Relaxed structures from a DFT study of these cases:
- an O vacancy with added S near the interface of amorphous SiO2 on amorphous InGaZnO4 (model 2)
- an O vacancy near the interface of amorphous SiO2 on amorphous InGaZnO4 (model 2)

They can include metastable forms and reference structures, such as a clean host or a free molecule. Learned potentials proposed many of the starting structures, and made any amorphous part.

A periodic cell (Ga20In20O149SSi35Zn20, charge +2), relaxed in r2SCAN:
245
Lattice="11 0 0 0 11 0 0 0 26.7144" pbc="T T T"
In 8.38 5.731 0.03
O 7.005 1.449 0.146
In 0.003 9.046 0.057
Zn 9.03 1.182 0.199
O 3.56 9.024 0.156
O 7.237 3.936 0.528
Zn 10.759 3.527 0.552
O 6.734 6.889 0.737
Zn 5.903 0.135 0.883
O 6.825 9.466 0.891
O 9.742 10.588 1.04
Ga 2.585 10.513 1.063
Zn 2.677 7.546 1.197
O 9.763 7.889 1.352
Zn 2.395 2.549 1.641
O 3.966 6.201 1.632
O 4.255 0.081 1.744
O 9.58 2.437 1.78
O 1.462 9.188 1.774
O 1.063 4.079 1.958
O 9.102 5.328 2.045
O 1.667 0.852 2.135
Zn 10.726 6.573 2.313
In 8.472 9.252 2.301
Zn 10.613 0.754 2.404
In 7.892 3.421 2.554
In 5.719 6.65 2.55
O 1.531 6.841 2.858
O 3.493 3.264 3.001
In 2.841 5.214 3.12
O 6.645 1.994 3.393
Ga 4.601 10.268 3.398
O 7.477 7.63 3.454
O 6.762 5.064 3.599
Ga 1.694 8.6 3.578
O 3.61 8.734 3.596
O 9.003 10.838 3.596
In 0.022 3.651 3.692
O 6.408 10.189 3.712
Ga 8.505 5.969 3.783
Zn 4.854 2.38 4.003
Zn 1.992 0.929 4.224
O 0.191 1.676 4.158
O 10.125 6.639 4.346
O 9.131 4.045 4.386
O 4.442 6.23 4.37
O 3.912 0.603 4.474
Ga 7.361 0.653 4.481
O 1.007 10.088 4.516
O 1.543 4.647 5.029
Zn 10.159 0.208 5.115
Zn 6.795 8.629 5.064
Ga 5.753 5.148 5.283
Ga 3.73 7.678 5.4
O 1.84 7.804 5.432
O 4.601 3.644 5.572
O 8.665 1.33 5.705
O 4.994 8.991 5.935
Ga 2.795 3.636 6.067
In 0.282 6.212 6.056
O 6.616 6.731 6.127
O 6.173 1.039 6.189
O 2.348 1.835 6.179
O 7.973 9.677 6.174
Ga 1.225 9.592 6.318
In 9.029 3.289 6.42
O 7.043 4.236 6.376
In 4.366 0.046 6.501
O 0.066 0.078 6.802
O 3.937 6.663 7.009
Zn 6.088 2.76 7.227
O 9.501 5.326 7.152
Ga 7.685 5.789 7.348
O 2.73 9.95 7.257
Zn 7.781 0.477 7.355
Ga 0.92 1.581 7.381
O 10.883 3.081 7.414
S 10.716 8.316 7.394
Zn 5.504 7.74 7.509
Ga 8.59 8.903 7.673
O 2.853 4.069 7.846
O 7.968 2.326 8.135
O 1.098 6.02 8.203
Ga 2.971 5.902 8.348
O 7.947 7.397 8.469
O 4.439 0.638 8.588
Zn 10.963 4.517 8.751
Zn 3.367 2.49 8.859
O 8.168 10.223 8.896
O 5.354 3.077 8.978
O 1.681 1.46 9.058
O 7.173 5.141 9.079
O 5.345 8.762 9.053
In 3.497 9.749 9.199
Ga 0.667 7.778 9.437
O 2.545 7.778 9.62
Ga 8.558 2.665 9.841
O 4.143 5.767 9.807
Ga 8.629 6.106 9.876
Ga 5.611 4.644 9.952
O 9.948 1.473 10.082
Zn 9.695 10.541 10.118
O 9.446 4.331 10.199
O 0.353 9.512 10.227
O 10.275 6.948 10.277
In 6.872 8.867 10.436
In 5.268 1.322 10.461
Ga 0.662 1.982 10.494
O 3.702 2.679 10.824
O 1.019 3.808 10.797
O 7.304 2.097 11.106
O 3.425 10.621 11.078
Ga 3.668 7.089 11.159
O 7.843 7.065 11.24
O 5.997 10.601 11.385
O 8.611 9.688 11.595
Ga 2.704 3.929 11.654
O 5.877 4.718 11.767
In 1.524 10.135 11.81
Zn 10.554 4.643 11.938
O 5.293 7.87 11.867
O 0.87 1.128 12.091
O 2.959 5.689 12.244
In 9.613 7.941 12.3
O 2.707 8.283 12.331
In 7.517 0.334 12.563
Zn 6.92 3.368 12.676
O 10.804 6.309 12.812
In 6.663 6.37 12.837
In 4.35 9.663 12.807
Zn 1.45 7.092 13.253
O 2.578 3.403 13.409
O 0.292 9.028 13.371
O 6.131 1.857 13.507
O 8.072 4.721 13.515
O 10.336 3.486 13.62
O 8.986 0.755 13.833
O 2.403 10.514 13.831
In 0.927 2.1 13.904
O 8.158 7.536 13.873
O 5.623 10.498 14.199
In 3.421 5.065 14.291
O 5.235 6.219 14.423
Si 1.113 9.861 14.543
Si 9.16 4.11 14.589
Si 5.58 1.016 14.794
O 0.14 0.086 15.014
Si 9.494 0.008 15.146
O 2.145 6.522 15.102
O 4.109 1.521 15.247
O 8.912 9.524 15.29
O 8.291 3.036 15.434
Si 8.151 8.116 15.386
O 4.009 8.246 15.623
O 1.616 2.513 15.734
O 9.82 5.065 15.738
Si 5.274 7.235 15.728
O 6.582 8.139 15.809
O 1.431 8.938 15.815
O 6.569 1.189 16.072
Si 2.511 7.777 16.095
Si 3.135 2.416 16.163
O 3.861 3.981 16.168
O 9.155 0.794 16.503
Si 7.968 1.882 16.516
O 8.886 7.294 16.543
O 5.067 6.22 16.968
Si 9.381 5.864 17.091
Si 4.628 4.744 17.451
O 3.137 1.936 17.686
O 2.554 7.506 17.664
O 5.896 3.887 17.875
O 8.19 5.103 17.874
O 7.979 2.455 18.017
O 10.542 6.151 18.175
O 0.723 0.773 18.428
Si 7.386 3.863 18.519
O 3.604 4.836 18.665
Si 1.991 1.763 18.81
Si 2.555 7.918 19.235
O 1.374 3.186 19.26
O 9.847 9.764 19.278
O 2.971 9.454 19.489
Si 10.831 0.043 19.586
Si 10.833 6.542 19.732
O 1.097 7.539 19.79
O 2.866 1.081 19.994
O 7.38 3.907 20.125
O 3.614 7.036 20.056
Si 3.772 5.444 20.17
O 9.896 1.123 20.376
O 0.111 5.146 20.526
O 9.657 7.41 20.451
Si 9.267 8.976 20.62
Si 2.533 10.605 20.555
Si 1.239 3.985 20.662
O 5.24 5.233 20.728
O 0.935 10.508 20.659
O 7.674 9.037 20.982
O 2.639 4.715 21.051
Si 6.495 4.47 21.36
Si 9.372 0.576 21.818
O 0.958 2.851 21.782
O 7.75 0.528 21.934
O 9.794 9.961 21.863
O 3.163 10.483 22.012
O 5.902 3.256 22.244
O 7.34 5.517 22.224
Si 7.217 9.999 22.235
O 5.626 9.868 22.327
O 10.024 1.498 22.972
Si 4.388 10.618 23.027
Si 0.447 2.252 23.176
O 4.868 1.115 23.384
O 9.612 4.965 23.38
O 8.873 7.395 23.383
Si 8.268 5.882 23.487
Si 5.318 2.639 23.592
O 7.803 9.695 23.733
O 1.387 1.209 24.016
O 3.968 3.387 24.164
O 0.474 3.469 24.234
O 0.939 6.01 24.253
Si 8.876 8.668 24.381
O 3.908 9.934 24.408
Si 10.781 4.892 24.464
O 6.464 2.817 24.744
O 3.225 7.351 24.8
O 7.534 5.625 24.88
O 10.29 9.24 24.859
Si 2.051 6.38 25.366
O 5.607 8.306 25.449
Si 4.026 8.649 25.362
Si 1.219 1.26 25.633
Si 3.469 3.537 25.687
O 8.201 8.14 25.8
O 2.742 4.962 25.903
O 10.236 4.921 26.021
O 10.803 1.817 26.202
O 2.392 2.362 26.236
O 1.547 10.803 26.254
Si 6.363 2.901 26.355
Si 6.769 8.23 26.535
O 1.296 7.16 26.572
O 4.758 3.179 26.661

A periodic cell (Ga20In20O149SSi35Zn20, charge +2), relaxed in r2SCAN:
245
Lattice="11 0 0 0 11 0 0 0 26.7144" pbc="T T T"
In 8.357 5.717 0.015
O 3.514 9.015 0.131
Zn 9.007 1.141 0.221
O 6.974 1.423 0.218
Zn 10.767 3.492 0.486
O 7.195 3.913 0.55
O 6.683 6.854 0.684
Zn 5.86 0.093 0.933
O 6.767 9.426 0.879
Ga 2.517 10.473 1.047
O 9.705 10.536 1.003
Zn 2.63 7.518 1.161
O 9.681 7.817 1.231
O 3.893 6.176 1.638
O 4.181 0.063 1.749
Zn 2.431 2.473 1.652
O 1.409 9.12 1.745
O 9.613 2.429 1.838
O 1.092 4.035 1.883
O 9.081 5.279 1.994
O 1.608 0.809 2.127
Zn 10.7 6.561 2.2
In 8.454 9.213 2.253
Zn 10.584 0.629 2.425
In 5.66 6.632 2.499
In 7.85 3.373 2.562
O 1.435 6.776 2.967
O 3.473 3.22 3.053
In 2.789 5.161 3.101
O 7.371 7.623 3.377
Ga 4.511 10.271 3.411
O 6.634 1.956 3.458
In 10.933 3.478 3.489
Ga 1.613 8.576 3.546
O 6.724 5.046 3.561
O 3.519 8.73 3.647
O 8.923 10.769 3.586
Ga 8.442 5.989 3.662
O 6.297 10.171 3.727
Zn 4.848 2.354 4.056
Zn 1.953 0.865 4.201
O 9.953 6.868 4.198
O 0.186 1.633 4.264
O 9.181 4.12 4.348
O 4.432 6.242 4.383
O 3.858 0.59 4.524
Ga 7.347 0.56 4.531
O 0.929 10.035 4.493
O 1.514 4.582 4.996
Zn 6.73 8.611 5.02
Zn 10.082 0.16 5.13
Ga 5.758 5.165 5.262
Ga 3.662 7.687 5.38
O 1.756 7.792 5.503
O 4.59 3.665 5.627
In 0.206 6.167 5.65
O 8.644 1.405 5.672
O 4.927 8.947 6.021
O 7.894 9.78 6.046
Ga 2.762 3.604 6.065
O 6.676 6.784 6.146
O 6.134 1.054 6.288
O 2.383 1.805 6.309
O 7.083 4.275 6.317
Ga 1.091 9.554 6.296
In 9.146 3.286 6.37
In 4.344 0.011 6.547
O 10.985 10.98 6.879
O 9.647 5.271 6.956
O 3.828 6.619 6.992
Ga 7.884 5.796 7.146
Zn 6.072 2.833 7.164
O 2.609 9.966 7.237
Zn 7.881 0.74 7.377
Ga 0.904 1.471 7.396
S 10.715 7.911 7.424
O 10.925 2.998 7.564
Zn 5.327 7.616 7.552
Ga 7.916 9.145 7.714
O 9.136 7.731 7.847
O 2.743 4.064 7.864
O 8.081 2.553 8.15
Ga 3.036 5.829 8.42
O 4.378 0.654 8.645
O 6.491 8.49 8.689
Zn 3.385 2.507 8.816
Zn 0.318 4.362 8.843
O 8.287 10.523 8.85
O 7.37 5.637 8.939
O 5.476 3.233 8.962
O 1.316 5.966 9.039
O 1.69 1.268 9.116
In 2.783 10.276 9.281
Ga 0.826 7.735 9.554
O 4.393 6.006 9.693
O 2.716 8.08 9.692
Ga 8.688 2.679 9.847
Ga 5.828 4.829 9.813
Ga 8.827 6.103 10.021
Zn 9.808 10.5 10.025
O 0.596 9.656 10.114
O 10.004 1.458 10.181
O 9.505 4.369 10.297
In 5.373 1.446 10.394
O 10.231 7.266 10.357
Ga 0.727 1.875 10.59
In 6.892 8.9 10.655
O 3.699 2.649 10.775
O 1.051 3.696 10.842
O 7.391 2.131 11.095
Ga 3.687 7.193 11.132
O 3.354 10.689 11.227
O 7.879 7.061 11.29
O 6.017 10.688 11.362
Ga 2.768 3.91 11.64
O 6.057 4.771 11.632
O 8.689 9.724 11.591
O 5.32 7.962 11.851
Zn 10.639 4.596 12.02
In 1.497 10.075 11.994
O 0.851 1.069 12.213
O 3.099 5.677 12.151
In 9.62 7.939 12.405
O 2.726 8.256 12.446
In 7.598 0.414 12.509
Zn 6.972 3.398 12.638
O 10.825 6.287 12.845
In 4.33 9.728 12.849
In 6.676 6.364 12.866
Zn 1.447 7.078 13.315
O 2.538 3.459 13.405
O 6.179 1.894 13.489
O 0.271 9.023 13.479
O 8.055 4.732 13.583
O 10.317 3.468 13.668
O 8.988 0.731 13.892
O 8.133 7.553 13.915
In 0.927 2.114 13.967
O 2.392 10.474 13.99
O 5.623 10.537 14.204
In 3.42 5.091 14.279
O 5.215 6.276 14.408
Si 9.154 4.113 14.641
Si 1.089 9.846 14.687
Si 5.591 1.062 14.769
O 0.123 0.08 15.127
O 2.138 6.495 15.15
O 4.112 1.586 15.185
Si 9.476 10.993 15.214
Si 8.115 8.122 15.438
O 8.935 9.494 15.354
O 8.312 3.036 15.499
Si 5.249 7.272 15.738
O 3.964 8.256 15.665
O 1.633 2.564 15.767
O 9.825 5.084 15.763
O 6.538 8.203 15.81
O 1.365 8.877 15.93
O 6.538 1.227 16.077
Si 3.162 2.447 16.16
O 3.892 4.006 16.165
Si 2.488 7.743 16.161
O 9.101 0.764 16.565
Si 7.94 1.878 16.559
O 8.782 7.255 16.597
O 5.092 6.235 16.962
Si 9.38 5.858 17.128
Si 4.644 4.766 17.459
O 3.168 1.925 17.668
O 2.569 7.45 17.721
O 5.912 3.922 17.901
O 8.251 5.054 17.949
O 7.937 2.421 18.067
O 10.572 6.195 18.16
O 0.732 0.754 18.385
Si 7.39 3.843 18.57
O 3.598 4.849 18.655
Si 1.999 1.746 18.775
O 1.371 3.165 19.225
O 9.848 9.742 19.23
Si 2.564 7.889 19.286
Si 10.825 0.029 19.541
O 2.98 9.429 19.508
Si 10.834 6.534 19.736
O 1.106 7.518 19.843
O 2.867 1.065 19.962
O 3.623 7.01 20.11
O 7.38 3.865 20.172
Si 3.755 5.412 20.181
O 9.879 1.11 20.316
O 9.643 7.399 20.429
O 0.085 5.113 20.493
Si 2.521 10.6 20.543
Si 1.214 3.95 20.634
Si 9.248 8.966 20.573
O 0.923 10.502 20.623
O 5.214 5.153 20.731
O 7.651 9.027 20.915
O 2.607 4.682 21.037
Si 6.476 4.43 21.39
O 0.93 2.81 21.745
Si 9.336 0.567 21.756
O 9.767 9.956 21.809
O 7.713 0.515 21.851
O 3.127 10.509 22.009
O 7.29 5.516 22.228
Si 7.18 9.989 22.165
O 5.908 3.216 22.285
O 5.587 9.85 22.26
O 9.977 1.486 22.918
Si 4.369 10.59 23.008
Si 0.407 2.22 23.141
O 9.581 4.958 23.342
O 8.829 7.388 23.348
O 4.879 1.066 23.405
Si 8.238 5.877 23.476
Si 5.313 2.592 23.623
O 7.766 9.697 23.662
O 1.331 1.172 23.992
O 3.954 3.336 24.173
O 0.434 3.439 24.193
O 0.913 5.975 24.229
Si 8.829 8.671 24.332
Si 10.745 4.865 24.428
O 3.864 9.887 24.367
O 6.444 2.766 24.788
O 3.178 7.315 24.802
O 10.249 9.232 24.795
O 7.519 5.607 24.872
Si 3.978 8.623 25.345
Si 2.012 6.331 25.359
O 5.556 8.279 25.42
Si 1.168 1.22 25.61
Si 3.432 3.486 25.687
O 8.141 8.164 25.746
O 2.705 4.913 25.888
O 10.204 4.885 25.984
O 10.752 1.788 26.174
O 2.352 2.309 26.217
O 1.485 10.762 26.231
Si 6.325 2.861 26.396
Si 6.722 8.209 26.5
O 1.243 7.094 26.57
O 4.711 3.133 26.682
In 10.934 9.021 26.711

A periodic cell (Ga20In20O149SSi35Zn20, charge +1, net moment 1 μB), relaxed in r2SCAN:
245
Lattice="11 0 0 0 11 0 0 0 26.7144" pbc="T T T"
O 7.034 1.478 0.105
In 8.456 5.862 0.11
O 3.55 9.035 0.102
Zn 9.046 1.169 0.215
Zn 10.762 3.527 0.534
O 7.291 3.975 0.46
O 6.673 6.931 0.651
O 6.775 9.513 0.843
Zn 5.902 0.212 0.889
Ga 2.57 10.487 1.049
O 9.755 10.534 0.956
Zn 2.647 7.541 1.164
O 9.723 7.777 1.168
O 3.901 6.225 1.647
O 4.243 0.074 1.729
Zn 2.394 2.499 1.663
O 9.602 2.441 1.828
O 1.491 9.127 1.777
O 1.061 4.028 1.947
O 1.633 0.808 2.109
O 9.047 5.351 2.116
In 8.484 9.209 2.172
Zn 10.592 0.658 2.407
Zn 10.618 6.594 2.374
In 7.871 3.491 2.503
In 5.682 6.671 2.491
O 3.591 3.294 2.865
O 1.424 6.79 3.004
In 2.797 5.175 3.099
O 6.629 1.985 3.282
O 7.403 7.7 3.288
Ga 4.591 10.291 3.387
O 6.652 5.001 3.468
O 8.977 10.754 3.524
In 10.908 3.513 3.59
Ga 1.737 8.572 3.592
O 3.648 8.742 3.674
O 6.362 10.205 3.779
Zn 4.841 2.373 3.953
Ga 8.318 6.055 3.986
Zn 1.928 0.818 4.179
O 0.178 1.606 4.229
Ga 7.412 0.664 4.327
O 9.963 6.88 4.314
O 9.098 4.101 4.396
O 4.443 6.225 4.39
O 3.843 0.614 4.454
O 0.985 10.002 4.557
O 1.529 4.522 4.93
Zn 10.101 0.115 5.132
Zn 6.889 8.646 5.051
Ga 5.752 5.073 5.183
Ga 3.829 7.678 5.447
O 4.538 3.611 5.537
O 1.916 7.808 5.478
O 8.615 1.361 5.59
O 7.114 6.569 5.573
In 0.353 6.257 5.665
Ga 2.75 3.609 6.088
O 5.112 8.964 6.067
O 6.116 1.026 6.199
O 8.141 9.703 6.181
O 2.386 1.799 6.354
In 8.959 3.251 6.382
O 6.94 4.225 6.43
Ga 1.167 9.477 6.374
In 4.304 0.081 6.468
O 9.494 5.311 6.942
O 0.023 10.951 6.873
O 4.139 6.666 7.056
Zn 7.766 0.422 7.225
Zn 6.045 2.7 7.212
Ga 7.721 5.832 7.227
O 2.726 9.881 7.264
Ga 0.867 1.484 7.417
O 10.802 2.977 7.461
O 1.209 6.019 7.569
Zn 5.495 7.896 7.723
S 10.81 8.171 7.749
Ga 8.619 8.801 7.665
O 2.792 4.135 7.877
O 7.403 7.503 8.131
O 8.016 2.183 8.153
Zn 10.936 4.705 8.258
Ga 2.994 5.99 8.327
O 4.463 0.618 8.584
Zn 3.295 2.52 8.858
O 5.371 3.065 8.967
O 7.322 5.095 8.992
O 8.081 9.994 9.013
O 1.666 1.334 9.099
In 3.372 9.927 9.208
O 4.927 8.542 9.463
O 10.33 5.967 9.621
O 4.288 5.769 9.745
O 2.29 7.292 9.732
Ga 5.713 4.634 9.843
Ga 8.579 2.413 9.87
O 10.001 1.264 10.104
Ga 8.607 5.62 10.167
Ga 0.504 7.27 10.184
Zn 9.542 10.41 10.245
In 5.301 1.378 10.391
Ga 0.686 1.898 10.542
In 6.793 8.837 10.473
O 3.678 2.624 10.831
O 10.943 9.014 10.785
O 1.042 3.686 10.939
O 9.032 3.947 10.889
Ga 3.835 7.099 11.046
O 7.282 1.867 11.109
O 3.197 10.654 11.089
O 8.116 7.049 11.221
O 5.827 10.591 11.393
O 6.123 4.732 11.642
Ga 2.763 3.907 11.672
O 8.413 9.699 11.775
Zn 10.616 4.582 11.948
In 1.434 10.047 11.923
O 5.462 7.822 11.989
O 0.101 6.551 12.069
O 0.785 1.042 12.179
O 3.112 5.68 12.23
O 2.835 8.287 12.241
Zn 7.181 3.351 12.505
In 9.634 8.127 12.469
In 7.356 0.305 12.685
In 6.793 6.337 12.839
In 4.352 9.716 12.766
Zn 1.612 7.08 13.187
O 2.63 3.424 13.45
O 6.188 2.033 13.571
O 8.101 4.707 13.624
O 0.387 8.893 13.585
O 10.455 3.622 13.713
O 8.953 0.739 13.871
In 0.979 2.136 13.906
O 2.439 10.459 13.891
O 8.338 7.4 13.972
O 5.657 10.633 14.161
In 3.521 5.08 14.273
O 5.334 6.186 14.437
Si 9.22 4.142 14.669
Si 1.175 9.853 14.681
Si 5.61 1.15 14.804
O 0.157 0.074 15.049
O 2.18 6.557 15.06
Si 9.507 0 15.163
O 4.118 1.574 15.256
O 8.99 9.481 15.256
Si 8.222 8.091 15.443
O 8.478 3.015 15.543
O 4.071 8.213 15.633
Si 5.349 7.218 15.721
O 6.631 8.167 15.742
O 1.625 2.531 15.759
O 9.843 5.173 15.772
O 1.535 8.984 15.978
O 6.582 1.275 16.103
Si 2.575 7.76 16.12
Si 3.15 2.473 16.173
O 3.897 4.028 16.183
O 9.13 0.702 16.557
Si 8.017 1.867 16.574
O 8.863 7.335 16.694
O 5.186 6.224 16.985
Si 9.404 5.89 17.166
Si 4.693 4.761 17.47
O 3.17 1.999 17.695
O 2.641 7.415 17.676
O 5.941 3.877 17.905
O 8.241 5.073 17.924
O 8.015 2.426 18.08
O 10.595 6.15 18.215
O 0.747 0.813 18.386
Si 7.425 3.84 18.57
O 3.657 4.869 18.671
Si 2.008 1.8 18.799
Si 2.61 7.912 19.228
O 9.86 9.787 19.224
O 1.395 3.217 19.269
O 3.023 9.458 19.426
Si 10.855 0.059 19.535
Si 10.886 6.567 19.765
O 1.143 7.572 19.779
O 2.883 1.091 19.963
O 3.646 7.05 20.096
O 7.424 3.896 20.172
Si 3.821 5.457 20.185
O 9.941 1.153 20.327
O 9.699 7.444 20.445
Si 2.562 10.603 20.497
O 0.175 5.183 20.569
Si 9.287 9.008 20.58
O 0.965 10.486 20.577
Si 1.284 3.999 20.687
O 5.302 5.259 20.707
O 7.693 9.067 20.922
O 2.7 4.706 21.061
Si 6.51 4.46 21.39
O 7.758 0.562 21.829
Si 9.382 0.611 21.761
O 0.996 2.855 21.787
O 9.819 10.002 21.803
O 3.183 10.485 21.951
O 5.852 3.236 22.205
Si 7.228 10.037 22.172
O 7.322 5.483 22.298
O 5.639 9.884 22.273
O 10.017 1.529 22.923
Si 4.393 10.613 22.988
Si 0.447 2.258 23.174
O 8.815 7.439 23.331
O 4.881 1.099 23.373
O 9.63 5.016 23.375
Si 8.276 5.913 23.527
Si 5.31 2.63 23.58
O 7.841 9.776 23.657
O 1.369 1.201 24.007
O 3.956 3.366 24.147
O 0.453 3.469 24.227
O 0.97 5.991 24.218
Si 8.87 8.714 24.331
O 3.855 9.921 24.334
Si 10.787 4.905 24.468
O 6.481 2.842 24.693
O 3.243 7.333 24.759
O 10.316 9.217 24.773
O 7.608 5.688 24.947
Si 2.075 6.364 25.337
Si 4.008 8.659 25.316
O 5.596 8.361 25.357
Si 1.219 1.25 25.631
Si 3.482 3.519 25.683
O 8.165 8.261 25.747
O 2.758 4.95 25.884
O 10.264 4.941 26.022
O 10.807 1.819 26.195
O 2.409 2.338 26.216
O 1.536 10.784 26.231
Si 6.408 2.939 26.313
O 1.307 7.157 26.522
Si 6.729 8.285 26.475
O 4.795 3.184 26.62
In 0.004 9.019 26.698

A periodic cell (Ga20In20O149SSi35Zn20, charge +1, net moment 1 μB), relaxed in r2SCAN:
245
Lattice="11 0 0 0 11 0 0 0 26.7144" pbc="T T T"
In 8.388 5.744 0.037
In 10.967 9.019 0.011
O 3.527 9.007 0.128
Zn 9.032 1.135 0.232
O 6.997 1.429 0.185
Zn 10.759 3.489 0.508
O 7.219 3.924 0.533
O 6.705 6.874 0.703
O 6.796 9.444 0.892
Zn 5.9 0.125 0.962
O 9.735 10.527 1.015
Ga 2.549 10.475 1.052
Zn 2.656 7.498 1.164
O 9.699 7.791 1.224
O 3.941 6.154 1.62
Zn 2.428 2.486 1.66
O 1.419 9.136 1.736
O 4.221 0.045 1.758
O 9.605 2.412 1.805
O 1.088 4.032 1.894
O 9.094 5.27 2.005
O 1.654 0.809 2.118
Zn 10.717 6.543 2.224
In 8.48 9.188 2.265
Zn 10.626 0.647 2.412
In 5.687 6.62 2.525
In 7.871 3.368 2.551
O 1.491 6.785 2.869
O 3.481 3.22 3.053
In 2.82 5.168 3.101
O 6.629 1.936 3.4
O 7.412 7.598 3.413
Ga 4.545 10.248 3.422
Ga 1.65 8.568 3.533
In 10.981 3.525 3.557
O 6.743 5.025 3.578
O 3.565 8.698 3.598
O 8.931 10.723 3.604
Ga 8.468 5.952 3.698
O 6.332 10.142 3.758
Zn 4.851 2.335 4.065
Zn 1.978 0.873 4.235
O 0.183 1.62 4.189
O 10.019 6.78 4.208
O 9.161 4.067 4.337
O 4.444 6.201 4.372
O 3.894 0.565 4.535
Ga 7.355 0.575 4.487
O 0.982 10.036 4.488
O 1.499 4.608 4.997
Zn 10.128 0.141 5.106
Zn 6.769 8.584 5.069
Ga 5.776 5.126 5.29
Ga 3.684 7.644 5.356
O 1.79 7.76 5.404
O 8.654 1.338 5.649
O 4.601 3.643 5.607
In 0.207 6.215 5.784
Ga 2.774 3.609 6.035
O 4.941 8.9 5.99
O 2.339 1.822 6.215
O 6.622 6.71 6.178
O 7.931 9.628 6.205
O 6.177 1.004 6.269
Ga 1.137 9.548 6.296
In 9.101 3.233 6.357
O 7.102 4.222 6.35
In 4.415 10.95 6.558
O 0.03 0.007 6.844
O 9.65 5.213 6.983
O 3.789 6.593 6.984
Zn 6.152 2.747 7.24
Ga 7.843 5.77 7.248
O 2.659 9.96 7.217
Zn 7.946 0.546 7.343
Ga 0.92 1.5 7.376
S 10.752 8.089 7.412
O 10.88 2.971 7.529
Zn 5.274 7.582 7.577
O 2.757 4.032 7.829
Ga 7.868 8.934 7.852
O 8.07 2.404 8.131
O 8.679 7.313 8.222
Ga 2.976 5.79 8.399
O 4.362 0.635 8.641
Zn 0.046 4.491 8.683
O 6.239 8.629 8.744
Zn 3.382 2.51 8.823
O 1.222 5.976 8.873
O 8.293 10.378 8.905
O 5.435 3.146 8.992
O 7.232 5.436 9.018
O 1.681 1.298 9.104
In 2.766 10.27 9.267
Ga 0.797 7.749 9.502
O 4.276 5.922 9.732
O 2.684 8.062 9.68
Ga 8.652 2.724 9.818
Ga 5.719 4.746 9.879
Ga 8.78 6.239 9.887
Zn 9.834 10.515 10.02
O 0.625 9.704 10.097
O 9.964 1.492 10.207
O 9.499 4.446 10.17
In 5.294 1.397 10.44
O 10.315 7.235 10.457
Ga 0.699 1.937 10.562
In 6.88 8.95 10.671
O 3.667 2.674 10.795
O 1.024 3.737 10.889
O 7.368 2.195 11.093
Ga 3.652 7.203 11.122
O 3.393 10.701 11.209
O 7.864 7.106 11.252
O 6.042 10.716 11.439
O 8.712 9.752 11.612
Ga 2.732 3.936 11.657
O 5.913 4.768 11.716
O 5.294 7.963 11.849
Zn 10.61 4.694 11.942
In 1.507 10.113 11.983
O 0.867 1.105 12.183
O 3.01 5.72 12.177
In 7.698 0.495 12.449
In 9.624 7.949 12.406
O 2.708 8.287 12.437
Zn 6.9 3.412 12.669
In 6.661 6.391 12.828
In 4.33 9.732 12.862
O 10.775 6.284 12.955
Zn 1.439 7.068 13.276
O 2.575 3.466 13.429
O 6.205 1.847 13.497
O 0.267 9.059 13.468
O 10.295 3.506 13.624
O 8.024 4.759 13.56
O 9.042 0.792 13.884
In 0.906 2.168 13.927
O 8.099 7.588 13.899
O 2.394 10.498 13.981
In 3.437 5.12 14.268
O 5.557 10.505 14.285
O 5.228 6.294 14.418
Si 9.138 4.14 14.602
Si 1.092 9.863 14.674
Si 5.59 1.042 14.783
O 0.133 0.085 15.15
O 2.145 6.509 15.143
Si 9.49 0.03 15.206
O 4.126 1.62 15.185
O 8.888 9.551 15.326
Si 8.113 8.155 15.419
O 8.286 3.06 15.459
O 3.973 8.266 15.68
O 1.611 2.549 15.751
O 9.805 5.084 15.754
Si 5.255 7.279 15.751
O 6.553 8.192 15.86
O 1.376 8.894 15.92
O 6.542 1.233 16.09
Si 3.143 2.461 16.137
Si 2.49 7.753 16.149
O 3.858 4.027 16.17
Si 7.943 1.911 16.537
O 9.113 0.807 16.555
O 8.854 7.31 16.556
O 5.077 6.24 16.974
Si 9.369 5.886 17.099
Si 4.62 4.771 17.458
O 3.155 1.94 17.651
O 2.558 7.454 17.714
O 5.886 3.92 17.899
O 8.189 5.131 17.907
O 7.96 2.483 18.039
O 10.55 6.175 18.163
O 0.731 0.76 18.388
Si 7.377 3.89 18.541
O 3.592 4.855 18.671
Si 1.999 1.754 18.765
O 1.372 3.17 19.228
O 9.857 9.745 19.236
Si 2.553 7.894 19.274
Si 10.83 0.036 19.544
O 2.97 9.433 19.5
Si 10.825 6.53 19.73
O 1.093 7.52 19.83
O 2.874 1.07 19.947
O 7.379 3.919 20.145
O 3.607 7.021 20.112
Si 3.752 5.425 20.19
O 9.88 1.113 20.321
O 9.64 7.398 20.43
O 0.086 5.115 20.497
Si 2.528 10.609 20.536
Si 1.216 3.954 20.637
Si 9.256 8.967 20.578
O 0.93 10.518 20.63
O 5.209 5.184 20.756
O 7.66 9.032 20.921
O 2.607 4.689 21.047
Si 6.482 4.452 21.384
O 0.934 2.809 21.744
Si 9.347 0.569 21.762
O 9.778 9.958 21.812
O 7.724 0.52 21.858
O 3.148 10.516 21.996
O 7.301 5.518 22.244
Si 7.194 9.992 22.176
O 5.922 3.218 22.26
O 5.602 9.851 22.267
O 9.991 1.485 22.924
Si 4.382 10.596 23.007
Si 0.42 2.222 23.146
O 9.597 4.97 23.349
O 4.895 1.075 23.392
O 8.837 7.399 23.352
Si 8.253 5.885 23.489
Si 5.332 2.602 23.608
O 7.786 9.707 23.669
O 1.353 1.178 23.988
O 3.974 3.347 24.158
O 0.445 3.445 24.19
O 0.935 5.976 24.218
Si 8.847 8.678 24.345
Si 10.764 4.872 24.435
O 3.878 9.894 24.364
O 6.469 2.782 24.764
O 3.209 7.321 24.778
O 10.269 9.23 24.806
O 7.544 5.622 24.889
Si 2.04 6.342 25.342
Si 3.997 8.628 25.345
O 5.578 8.297 25.427
Si 1.198 1.226 25.611
Si 3.457 3.495 25.677
O 8.153 8.177 25.754
O 2.733 4.925 25.871
O 10.227 4.892 25.989
O 10.779 1.788 26.169
O 2.377 2.322 26.204
O 1.526 10.769 26.224
Si 6.355 2.873 26.377
O 1.274 7.112 26.544
Si 6.738 8.226 26.518
O 4.74 3.141 26.661
